Relaxed structures from a DFT study of Ti(N(CH3)2)(NH) adsorbed on N/Ti-terminated TiN(100)

They can include metastable forms and reference structures, such as a clean host or a free molecule. Learned potentials proposed many of the starting structures, and made any amorphous part.

A slab (C2H7N50Ti49), relaxed in rev-vdW-DF2 with the first 48 atoms held:
108
Lattice="10.7848 0 0 -4.148 9.9552 0 0 0 25" pbc="T T F"
N 0.01 0 6
Ti 2.084 0.415 6
N 4.158 0.83 6
Ti 6.232 1.244 6
N 8.306 1.659 6
Ti -0.405 2.074 6
N 1.669 2.489 6
Ti 3.743 2.904 6
N 5.817 3.318 6
Ti 7.891 3.733 6
N -0.82 4.148 6
Ti 1.254 4.563 6
N 3.328 4.978 6
Ti 5.402 5.392 6
N 7.476 5.807 6
Ti -1.234 6.222 6
N 0.84 6.637 6
Ti 2.914 7.052 6
N 4.988 7.466 6
Ti 7.062 7.881 6
N -1.649 8.296 6
Ti 0.425 8.711 6
N 2.499 9.126 6
Ti 4.573 9.54 6
Ti 0.01 0 8.115
N 2.084 0.415 8.115
Ti 4.158 0.83 8.115
N 6.232 1.244 8.115
Ti 8.306 1.659 8.115
N -0.405 2.074 8.115
Ti 1.669 2.489 8.115
N 3.743 2.904 8.115
Ti 5.817 3.318 8.115
N 7.891 3.733 8.115
Ti -0.82 4.148 8.115
N 1.254 4.563 8.115
Ti 3.328 4.978 8.115
N 5.402 5.392 8.115
Ti 7.476 5.807 8.115
N -1.234 6.222 8.115
Ti 0.84 6.637 8.115
N 2.914 7.052 8.115
Ti 4.988 7.466 8.115
N 7.062 7.881 8.115
Ti -1.649 8.296 8.115
N 0.425 8.711 8.115
Ti 2.499 9.126 8.115
N 4.573 9.54 8.115
N 0.012 0.004 10.239
Ti 2.115 0.407 10.218
Ti 6.208 1.229 10.217
N 8.305 1.661 10.238
Ti -0.396 2.076 10.21
N 1.671 2.49 10.242
Ti 3.748 2.868 10.23
N 5.816 3.318 10.241
Ti 7.893 3.736 10.213
N -0.818 4.151 10.238
Ti 1.252 4.586 10.229
N 3.329 4.973 10.242
Ti 5.396 5.395 10.21
N 7.477 5.808 10.238
Ti -1.214 6.239 10.231
Ti 2.885 7.064 10.232
N 4.984 7.464 10.237
Ti 7.07 7.884 10.219
N -1.649 8.297 10.247
N 2.496 9.126 10.246
Ti 4.562 9.537 10.217
N 4.157 0.828 10.274
N 0.84 6.643 10.25
Ti 0.423 8.72 10.311
Ti 10.777 0.014 12.227
Ti 8.32 1.683 12.225
Ti 1.651 2.493 12.232
Ti 5.832 3.321 12.232
Ti -0.832 4.142 12.232
Ti 3.349 4.97 12.231
Ti 7.466 5.79 12.226
Ti 4.999 7.455 12.226
N 2.049 0.423 12.332
N 6.263 1.268 12.332
Ti -1.75 8.284 12.287
Ti 2.594 9.159 12.286
N -0.406 2.075 12.379
N 3.745 2.916 12.404
N 7.891 3.736 12.385
N 1.258 4.543 12.392
N 5.403 5.393 12.381
N -1.252 6.208 12.358
Ti 0.861 6.545 12.36
N 2.933 7.045 12.357
N 7.048 7.879 12.395
N 0.426 8.705 12.372
N 4.583 9.548 12.394
Ti 4.139 0.906 12.488
Ti 0.432 8.692 14.263
N 4.214 0.537 14.516
N 0.836 6.678 14.683
H -1.193 6.108 14.916
H 2.918 7.001 14.923
H -0.022 4.753 15.033
H 2.417 5.282 15.032
H 4.048 1.328 15.143
C -0.196 5.826 15.28
C 2.127 6.329 15.283
H -0.19 5.899 16.386
H 2.088 6.389 16.388

A slab (C2H7N50Ti49), relaxed in rev-vdW-DF2 with the first 48 atoms held:
108
Lattice="10.7848 0 0 -4.148 9.9552 0 0 0 25" pbc="T T F"
N 0.01 0 6
Ti 2.084 0.415 6
N 4.158 0.83 6
Ti 6.232 1.244 6
N 8.306 1.659 6
Ti -0.405 2.074 6
N 1.669 2.489 6
Ti 3.743 2.904 6
N 5.817 3.318 6
Ti 7.891 3.733 6
N -0.82 4.148 6
Ti 1.254 4.563 6
N 3.328 4.978 6
Ti 5.402 5.392 6
N 7.476 5.807 6
Ti -1.234 6.222 6
N 0.84 6.637 6
Ti 2.914 7.052 6
N 4.988 7.466 6
Ti 7.062 7.881 6
N -1.649 8.296 6
Ti 0.425 8.711 6
N 2.499 9.126 6
Ti 4.573 9.54 6
Ti 0.01 0 8.115
N 2.084 0.415 8.115
Ti 4.158 0.83 8.115
N 6.232 1.244 8.115
Ti 8.306 1.659 8.115
N -0.405 2.074 8.115
Ti 1.669 2.489 8.115
N 3.743 2.904 8.115
Ti 5.817 3.318 8.115
N 7.891 3.733 8.115
Ti -0.82 4.148 8.115
N 1.254 4.563 8.115
Ti 3.328 4.978 8.115
N 5.402 5.392 8.115
Ti 7.476 5.807 8.115
N -1.234 6.222 8.115
Ti 0.84 6.637 8.115
N 2.914 7.052 8.115
Ti 4.988 7.466 8.115
N 7.062 7.881 8.115
Ti -1.649 8.296 8.115
N 0.425 8.711 8.115
Ti 2.499 9.126 8.115
N 4.573 9.54 8.115
Ti 2.05 0.405 10.23
N 4.154 0.828 10.242
Ti 6.255 1.223 10.232
N 8.308 1.657 10.246
Ti -0.41 2.045 10.217
N 1.669 2.488 10.241
Ti 3.748 2.899 10.21
N 5.816 3.314 10.237
Ti 7.892 3.721 10.217
N -0.818 4.148 10.238
Ti 1.256 4.566 10.213
N 3.328 4.979 10.238
Ti 5.402 5.401 10.219
N 7.479 5.811 10.239
Ti -1.236 6.231 10.21
N 0.841 6.639 10.238
Ti 2.921 7.077 10.231
N 4.988 7.468 10.246
Ti 7.042 7.907 10.218
N -1.649 8.298 10.242
Ti 0.447 8.717 10.229
N 2.504 9.128 10.25
Ti 4.582 9.542 10.311
N -4.14 9.954 10.274
Ti 4.143 0.845 12.231
Ti 1.666 2.504 12.232
Ti 5.803 3.325 12.226
Ti -0.803 4.17 12.225
Ti 3.317 4.961 12.226
Ti 7.496 5.796 12.227
Ti 0.839 6.622 12.232
Ti -1.638 8.281 12.232
Ti 8.299 1.76 12.286
N -0.394 2.112 12.332
Ti 5.016 7.369 12.286
N 7.082 7.852 12.332
N 2.094 0.421 12.404
N 6.219 1.26 12.358
N 3.744 2.904 12.381
N 7.894 3.746 12.394
N 1.257 4.564 12.385
N 5.406 5.379 12.395
N -1.233 6.222 12.379
N 2.908 7.03 12.358
N 0.405 8.706 12.393
Ti 2.406 9.109 12.359
N 4.567 9.539 12.371
Ti 0.088 0.012 12.488
Ti 4.551 9.54 14.263
N 6.353 9.898 14.516
N 2.538 9.137 14.683
H 6.149 1.22 14.921
H 2.827 7.05 14.919
H 4.775 0.071 15.033
H 1.116 7.579 15.03
H 0.508 0.105 15.144
C 5.85 0.226 15.282
C 2.168 7.851 15.281
H 5.922 0.216 16.387
H 2.229 7.886 16.386

A slab (C2H7N50Ti49), relaxed in rev-vdW-DF2 with the first 48 atoms held:
108
Lattice="10.7848 0 0 -4.148 9.9552 0 0 0 25" pbc="T T F"
N 0.01 0 6
Ti 2.084 0.415 6
N 4.158 0.83 6
Ti 6.232 1.244 6
N 8.306 1.659 6
Ti -0.405 2.074 6
N 1.669 2.489 6
Ti 3.743 2.904 6
N 5.817 3.318 6
Ti 7.891 3.733 6
N -0.82 4.148 6
Ti 1.254 4.563 6
N 3.328 4.978 6
Ti 5.402 5.392 6
N 7.476 5.807 6
Ti -1.234 6.222 6
N 0.84 6.637 6
Ti 2.914 7.052 6
N 4.988 7.466 6
Ti 7.062 7.881 6
N -1.649 8.296 6
Ti 0.425 8.711 6
N 2.499 9.126 6
Ti 4.573 9.54 6
Ti 0.01 0 8.115
N 2.084 0.415 8.115
Ti 4.158 0.83 8.115
N 6.232 1.244 8.115
Ti 8.306 1.659 8.115
N -0.405 2.074 8.115
Ti 1.669 2.489 8.115
N 3.743 2.904 8.115
Ti 5.817 3.318 8.115
N 7.891 3.733 8.115
Ti -0.82 4.148 8.115
N 1.254 4.563 8.115
Ti 3.328 4.978 8.115
N 5.402 5.392 8.115
Ti 7.476 5.807 8.115
N -1.234 6.222 8.115
Ti 0.84 6.637 8.115
N 2.914 7.052 8.115
Ti 4.988 7.466 8.115
N 7.062 7.881 8.115
Ti -1.649 8.296 8.115
N 0.425 8.711 8.115
Ti 2.499 9.126 8.115
N 4.573 9.54 8.115
N 0.007 0.001 10.246
Ti 2.072 0.411 10.217
N 4.16 0.833 10.239
Ti 6.263 1.237 10.218
Ti -0.429 2.058 10.217
N 1.668 2.49 10.238
Ti 3.752 2.906 10.21
N 5.819 3.319 10.242
Ti 7.895 3.698 10.23
N -0.821 4.148 10.241
Ti 1.256 4.565 10.213
N 3.33 4.98 10.238
Ti 5.4 5.415 10.229
N 7.477 5.803 10.242
Ti -1.241 6.224 10.21
N 0.841 6.637 10.238
Ti 2.934 7.068 10.231
Ti 7.033 7.894 10.232
N -1.653 8.293 10.237
Ti 0.433 8.713 10.219
N 2.499 9.127 10.247
N 8.306 1.657 10.274
N 4.988 7.472 10.25
Ti 4.571 9.55 10.311
Ti 4.14 0.844 12.226
Ti 1.683 2.512 12.225
Ti 5.799 3.323 12.232
Ti -0.805 4.151 12.232
Ti 3.315 4.971 12.232
Ti 7.497 5.799 12.231
Ti 0.829 6.62 12.226
Ti -1.638 8.285 12.226
Ti 0.106 0.033 12.287
N 6.197 1.252 12.332
N -0.374 2.098 12.332
Ti 2.398 9.114 12.286
N 2.095 0.423 12.394
N 3.742 2.905 12.379
N 7.893 3.745 12.404
N 1.254 4.565 12.385
N 5.405 5.372 12.393
N -1.234 6.223 12.381
N 2.895 7.038 12.358
Ti 5.007 7.374 12.359
N 7.081 7.875 12.358
N 0.411 8.709 12.395
N 4.574 9.534 12.371
Ti 8.288 1.736 12.488
Ti 4.59 9.523 14.263
N 8.359 1.365 14.516
N 4.978 7.506 14.683
H 2.938 6.98 14.923
H 7.067 7.786 14.917
H 4.08 5.599 15.032
H 6.529 6.079 15.031
H 8.171 2.151 15.144
C 3.931 6.675 15.283
C 6.263 7.132 15.281
H 3.943 6.745 16.388
H 6.229 7.195 16.386
